Relaxed surfaces of YbGa2N2 (P63/mmc)

Miller indices refer to the conventional cell with roughly a = 3.2 Å, c = 14.8 Å. A slab's termination, or an adsorbate's site, needn't be the most stable one. Unless it was free, the lattice is the bulk crystal's, which may come from another functional.

A (10-11) slab (32 Ga, 32 N and 16 Yb atoms), relaxed in r2SCAN:
80
Lattice="3.2218 0 0 0 30.0343 0 0 0 26.2063" pbc="T T F"
Yb 0 0.298 7.569
Ga 0 9.998 7.794
Ga 1.611 27.899 7.867
Ga 1.611 25.454 8.019
N 1.611 8.983 8.39
N 0 24.308 8.364
Ga 0 12.328 8.556
N 0 16.533 8.571
Ga 1.611 17.416 8.72
N 1.611 1.352 8.821
Yb 1.611 22.631 8.798
Yb 0 7.234 8.869
N 0 28.348 9.207
N 1.611 13.15 9.294
Ga 1.611 19.791 9.272
N 0 20.97 9.274
N 1.611 5.688 9.621
Ga 0 2.152 9.809
Yb 0 14.957 10.074
Ga 0 4.579 10.177
Ga 1.611 9.487 10.427
Yb 1.611 29.598 10.358
Ga 0 24.613 10.489
Ga 0 27.056 10.811
Ga 1.611 11.898 10.946
N 1.611 23.507 11.011
N 0 8.381 11.081
N 0 0.939 11.548
N 1.611 15.782 11.609
Yb 0 21.58 11.621
Yb 1.611 6.707 11.711
N 1.611 27.724 11.915
N 0 12.548 11.979
N 0 5.059 12.351
N 1.611 20.132 12.52
Ga 1.611 1.612 12.595
Ga 0 16.587 12.56
Yb 1.611 14.002 13.03
Ga 1.611 4.006 13.053
Ga 0 19.03 13.072
Ga 1.611 23.948 13.135
Ga 0 8.937 13.153
Yb 0 28.976 13.176
Ga 0 11.332 13.611
Ga 1.611 26.391 13.646
N 0 22.846 13.687
N 1.611 7.884 13.855
N 1.611 0.396 14.228
N 0 15.253 14.291
Yb 0 6.237 14.496
Yb 1.611 21.398 14.585
N 0 27.196 14.597
N 1.611 12.005 14.659
N 1.611 4.562 15.125
N 0 19.47 15.195
Ga 0 1.045 15.26
Ga 1.611 15.921 15.395
Ga 1.611 18.365 15.717
Ga 0 3.457 15.78
Yb 0 13.38 15.848
Ga 1.611 8.365 16.03
Yb 1.611 28.021 16.132
Ga 1.611 10.792 16.397
N 0 7.256 16.585
N 1.611 22.008 16.932
Ga 0 23.187 16.935
N 0 29.828 16.912
N 1.611 14.629 16.999
Yb 1.611 5.709 17.337
N 0 11.591 17.385
Yb 0 20.347 17.409
Ga 0 25.561 17.487
N 1.611 26.445 17.635
Ga 1.611 0.616 17.65
N 0 3.961 17.816
N 1.611 18.67 17.843
Ga 0 17.524 18.188
Ga 0 15.078 18.339
Ga 1.611 2.946 18.413
Yb 1.611 12.645 18.638

A (10-11) slab (16 Ga, 16 N and 8 Yb atoms), relaxed in r2SCAN with the first 18 atoms held:
40
Lattice="3.2218 0 0 1.6109 15.0171 0 0 0 28.491" pbc="T T F"
N 1.611 4.486 11.897
Ga 3.222 1.04 12.192
Ga 3.222 3.444 12.646
Ga 1.611 8.463 12.649
Yb 3.222 13.462 12.647
Ga 1.611 10.866 13.103
N 3.222 7.421 13.398
N 1.611 14.843 13.855
Yb 1.611 5.694 14.018
N 3.222 11.563 14.181
N 3.222 3.968 14.638
Ga 1.611 0.522 14.933
Ga 1.611 2.926 15.388
Ga 3.222 7.944 15.39
Yb 1.611 12.944 15.389
Ga 3.222 10.348 15.845
N 1.611 6.902 16.14
N 3.222 14.324 16.597
Ga 1.611 11.512 8.005
N 3.222 12.582 8.859
Yb 1.611 14.076 9.846
Ga 1.611 9.345 9.857
Ga 3.222 11.398 10.45
N 1.611 7.741 10.776
Yb 3.222 6.149 11.133
N 1.611 0.188 11.174
N 1.611 12.178 11.508
N 1.606 11.158 16.844
Yb 3.222 5.475 16.976
N 1.597 3.502 17.443
Ga 1.609 14.984 17.638
Ga 3.205 2.428 18.027
Yb 3.214 12.033 18.236
N 3.187 5.971 19.191
N 1.603 13.629 19.248
Ga 2.562 7.746 19.267
Yb 1.568 4.585 19.744
N 3.199 2.752 20.168
Ga 3.213 14.313 20.159
Ga 1.589 1.694 20.463

A (11-22) slab (28 Ga, 28 N and 14 Yb atoms), relaxed in r2SCAN with the first 32 atoms held:
70
Lattice="5.5803 0 0 0 15.1033 0 0 0 27.3087" pbc="T T F"
Yb 2.79 6.177 11.294
Yb 0 13.729 11.294
N 1.86 0.17 11.631
N 0.93 7.722 11.631
Ga 3.72 1.034 11.82
Ga 4.65 8.586 11.82
Ga 3.72 3.424 12.341
Ga 4.65 10.976 12.341
N 1.86 4.289 12.53
N 0.93 11.84 12.53
Yb 0 5.833 12.867
Yb 2.79 13.385 12.867
N 3.72 7.378 13.205
N 4.65 14.93 13.205
Ga 0.93 0.691 13.393
Ga 1.86 8.242 13.393
Ga 0.93 3.081 13.915
Ga 1.86 10.633 13.915
N 4.65 3.945 14.104
N 3.72 11.497 14.104
Yb 2.79 5.49 14.441
Yb 0 13.041 14.441
N 0.93 7.035 14.779
N 1.86 14.586 14.779
Ga 3.72 0.347 14.967
Ga 4.65 7.899 14.967
Ga 3.72 2.737 15.489
Ga 4.65 10.289 15.489
N 1.86 3.601 15.678
N 0.93 11.153 15.678
Yb 0 5.146 16.015
Yb 2.79 12.698 16.015
Ga 2.303 12.823 6.89
Ga 3.086 1.721 7.768
N 3.852 13.063 7.901
Yb 5.422 14.791 7.905
Ga 3.063 4.575 8.509
N 1.635 0.884 8.561
Ga 4.722 12.015 9.166
N 1.632 5.095 9.54
Yb 5.379 6.419 9.538
N 0.919 12.638 9.478
Yb 2.722 14.292 9.606
N 4.649 0.379 10.122
Ga 0.761 1.432 10.226
N 3.72 7.973 10.218
Ga 2.127 8.949 10.492
Ga 0.796 3.816 10.743
Ga 1.869 11.398 10.658
N 3.732 12.185 10.931
N 4.641 4.779 11.093
N 4.641 14.096 16.216
N 3.732 6.69 16.378
Ga 0.796 15.059 16.566
Ga 1.869 7.477 16.651
Ga 2.127 9.925 16.816
Ga 0.761 2.34 17.083
N 3.72 10.902 17.091
N 4.649 3.393 17.186
Yb 2.722 4.583 17.702
N 0.919 6.237 17.831
Yb 5.379 12.456 17.771
N 1.632 13.78 17.769
Ga 4.722 6.86 18.143
N 1.635 2.887 18.748
Ga 3.063 14.3 18.8
Yb 5.422 4.084 19.404
N 3.852 5.812 19.408
Ga 3.086 2.051 19.541
Ga 2.303 6.052 20.418

A (10-17) slab (28 Ga, 28 N and 14 Yb atoms), relaxed in r2SCAN with the first 23 atoms held:
70
Lattice="3.2218 0 0 1.6109 24.4784 0 0 0 27.0139" pbc="T T F"
N 3.222 13.873 11.264
Ga 1.611 24.466 11.399
Yb 1.611 15.568 11.965
Ga 1.611 6.671 12.531
N 3.222 17.264 12.666
N 3.222 24.257 12.666
Yb 1.611 2.216 12.806
Ga 3.222 10.372 12.801
Ga 1.611 18.539 12.811
N 1.611 4.653 12.947
N 1.611 11.647 12.946
Ga 3.222 22.24 13.081
Yb 3.222 13.342 13.647
Ga 3.222 4.444 14.213
N 1.611 15.037 14.348
N 1.611 22.031 14.348
Ga 1.611 8.145 14.483
Ga 3.222 16.313 14.493
Yb 1.611 24.468 14.488
N 3.222 2.427 14.628
N 3.222 9.421 14.628
Ga 1.611 20.014 14.763
Yb 1.611 11.116 15.329
Ga 3.222 6.315 5.893
N 3.222 7.03 7.592
N 3.222 11.399 7.868
Ga 1.611 17.153 7.932
Yb 3.222 9.234 8.086
N 3.222 18.374 8.063
Ga 1.611 0.305 8.349
Yb 1.611 20.076 8.471
Ga 1.611 11.929 8.645
Yb 1.611 6.459 8.999
Ga 3.222 14.822 9.268
N 3.222 21.644 9.294
Ga 1.611 22.931 9.353
N 1.611 4.279 9.64
N 1.611 8.85 9.63
Ga 1.611 2.393 9.726
N 1.611 16.264 9.757
Yb 3.222 17.849 10.352
Ga 3.222 8.768 10.877
Ga 1.611 12.624 11.014
N 1.611 19.52 10.962
N 3.222 2.007 11.105
Yb 3.222 4.509 11.104
Ga 3.222 20.791 11.116
N 3.222 6.818 11.321
Ga 1.611 2.094 15.875
N 3.222 12.857 16.002
N 1.611 0.135 16.121
N 3.222 19.816 16.067
Ga 3.222 6.046 16.163
Ga 1.611 14.158 16.216
Yb 3.222 22.309 16.265
N 1.611 7.242 16.379
Ga 3.222 17.696 16.447
Ga 1.611 3.805 17.527
Yb 3.222 8.927 17.458
N 1.611 10.744 17.592
N 1.611 17.563 17.561
Ga 3.222 0.175 17.808
Ga 3.222 11.864 17.781
N 3.222 4.843 17.924
Yb 1.611 19.784 17.862
N 1.611 22.379 17.906
Ga 1.611 15.733 18.211
Yb 1.611 6.435 18.96
N 3.222 7.742 19.182
Ga 3.222 21.904 19.166

A (10-10) slab (16 Ga, 16 N and 8 Yb atoms), relaxed in r2SCAN:
40
Lattice="3.2218 0 0 0 14.7557 0 0 0 27.3307" pbc="T T F"
Ga 1.611 9.757 7.641
Ga 1.611 12.377 7.641
N 0 8.97 8.61
N 0 13.164 8.61
Yb 1.611 0.046 9.369
Yb 1.611 7.332 9.369
N 0 1.44 10.404
N 0 5.938 10.404
Ga 0 9.828 10.467
Ga 0 12.306 10.467
Ga 1.611 2.442 11.143
Ga 1.611 4.935 11.143
N 1.611 8.902 11.341
N 1.611 13.231 11.341
Yb 0 0.044 12.257
Yb 0 7.334 12.257
N 1.611 1.57 13.192
N 1.611 5.808 13.192
Ga 1.611 9.836 13.241
Ga 1.611 12.297 13.241
Ga 0 2.458 14.09
Ga 0 4.919 14.09
N 0 8.948 14.139
N 0 13.186 14.139
Yb 1.611 7.422 15.073
Yb 1.611 14.712 15.073
N 0 1.524 15.99
N 0 5.854 15.99
Ga 0 9.82 16.188
Ga 0 12.313 16.188
Ga 1.611 2.45 16.864
Ga 1.611 4.928 16.864
N 1.611 8.818 16.926
N 1.611 13.316 16.926
Yb 0 7.424 17.961
Yb 0 14.71 17.961
N 1.611 1.592 18.72
N 1.611 5.786 18.72
Ga 0 2.379 19.689
Ga 0 4.999 19.689
